Relaxed point defects in InSb (P63mc)

Each is one defect in a periodic cell, named by the atoms that it adds and removes. Nearby atoms may have rearranged, and its site needn't be the most stable one. Unless it was free, the lattice is the bulk crystal's, which may come from another functional.

B in place of one In atom (BIn23Sb24, charge -2), loosely relaxed in r2SCAN+rVV10:
48
Lattice="9.195 0 -7.574 -4.5975 7.9631 -7.574 4.5975 7.9631 7.574" pbc="T T T"
In 4.629 5.288 -11.331
Sb 2.179 9.3 -8.552
Sb 6.744 9.306 -8.603
Sb 4.669 5.357 -8.486
In 7.13 6.62 -7.708
In 2.323 6.639 -7.552
In 9.109 10.538 -7.613
In 4.478 10.701 -7.584
B 9.183 2.323 -7.462
In 4.727 2.691 -7.496
Sb 9.236 2.463 -5.157
Sb 6.906 6.693 -4.842
Sb 0.04 10.601 -4.766
Sb 6.929 14.578 -4.772
Sb -2.234 6.565 -4.718
Sb 2.295 6.632 -4.713
Sb 4.631 10.638 -4.741
Sb 9.293 10.597 -4.739
Sb 4.57 2.64 -4.635
In 9.174 5.182 -4.008
In -2.279 9.261 -3.875
In 6.969 1.331 -3.841
In 4.658 5.356 -3.785
In 2.351 9.288 -3.769
In 6.974 9.314 -3.788
In 4.622 13.304 -3.8
In 2.185 1.372 -3.669
In 0.051 5.435 -3.447
Sb 9.129 5.354 -1.102
Sb -0.013 13.216 -0.958
Sb 4.62 13.269 -0.973
Sb 4.542 5.346 -0.937
Sb 2.26 9.204 -0.932
Sb 6.962 9.368 -0.938
Sb 1.905 1.362 -0.775
Sb 11.827 9.387 -0.751
Sb -0.032 4.643 -0.682
In 11.475 6.622 -0.055
In 4.396 2.652 -0.04
In 2.082 6.486 -0.001
In 6.87 6.674 -0.013
In 4.568 10.622 -0.003
In 2.277 14.575 0.015
Sb 4.636 10.809 2.818
Sb 2.3 6.685 2.868
Sb 6.897 6.682 2.854
In 4.595 5.3 3.769
In 2.469 9.359 3.903

B in place of one In atom (BIn47Sb48), relaxed in r2SCAN+rVV10:
96
Lattice="0 0 15.1479 13.7925 7.9631 0 0 15.9262 0" pbc="T T T"
In 4.471 2.674 0.007
In 2.259 6.51 -0.001
In 6.923 6.634 0.002
In 11.591 6.735 0.003
In 11.533 14.448 0.013
In 6.877 14.606 0.01
In 2.207 14.693 0.002
In 13.788 18.544 0.011
Sb 0.008 2.654 2.383
Sb 4.605 2.661 2.835
Sb 2.316 6.64 2.832
Sb 6.896 6.637 2.843
Sb 0.008 10.632 2.849
Sb 4.599 10.617 2.838
Sb 9.203 10.625 2.829
Sb 2.307 14.592 2.833
Sb 6.914 14.596 2.848
Sb 11.49 14.599 2.84
Sb 9.203 18.58 2.841
Sb 11.503 22.55 2.833
In 2.235 1.359 3.647
In 0.002 5.236 3.645
In 11.553 9.319 3.652
In 4.593 5.305 3.816
In 9.187 5.311 3.801
In 2.289 9.29 3.808
In 6.896 9.292 3.798
In 0.002 13.286 3.822
In 4.606 13.27 3.804
In 9.202 13.263 3.825
In 6.894 17.25 3.802
In 11.501 17.257 3.804
Sb 2.267 1.34 6.509
Sb 0.002 5.272 6.508
Sb 11.524 9.299 6.513
Sb 2.309 9.271 6.644
Sb 6.911 9.296 6.638
Sb 4.583 13.27 6.641
Sb 11.486 17.23 6.64
Sb 6.877 17.257 6.638
Sb 9.218 21.236 6.639
Sb 4.601 5.302 6.651
Sb 0.004 13.268 6.657
Sb 9.201 13.264 6.659
In 0.004 2.652 7.522
In 4.55 2.634 7.581
In 2.271 6.599 7.574
In 6.915 6.635 7.584
In 11.515 6.681 7.588
In 0.004 10.6 7.583
In 4.609 10.614 7.613
In 9.25 10.594 7.579
In 2.298 14.646 7.575
In 6.894 14.598 7.583
In 11.54 14.562 7.582
In 9.192 18.577 7.595
Sb 0.014 2.656 10.337
Sb 2.261 6.603 10.43
Sb 6.91 6.638 10.417
Sb 11.503 6.703 10.44
Sb 0.005 10.619 10.416
Sb 4.596 10.615 10.447
Sb 9.251 10.588 10.434
Sb 6.908 14.604 10.415
Sb 11.559 14.569 10.435
Sb 2.313 14.656 10.432
Sb 4.554 18.548 10.432
Sb 9.203 18.581 10.436
In 4.593 5.297 11.332
In 0.002 13.287 11.334
In 9.209 13.264 11.33
In 9.211 5.32 11.379
In 2.282 9.264 11.382
In 6.912 9.294 11.381
In 4.593 13.285 11.378
In 11.5 17.234 11.377
In 6.879 17.258 11.377
In 2.222 1.364 11.483
In 0.005 5.218 11.485
In 11.573 9.343 11.485
Sb 4.614 5.312 14.169
Sb 9.264 5.348 14.215
Sb 2.287 9.207 14.219
Sb 6.982 9.311 14.217
Sb 4.528 13.324 14.212
Sb 9.165 13.274 14.169
Sb 11.505 17.144 14.214
Sb 6.815 17.277 14.214
Sb 13.788 21.196 14.172
Sb 1.944 1.526 14.345
Sb 0 4.889 14.347
Sb 11.863 9.493 14.345
B 0.016 2.65 15.131
In 4.611 10.618 15.143
In 9.344 10.635 15.145
In 9.201 18.568 15.146
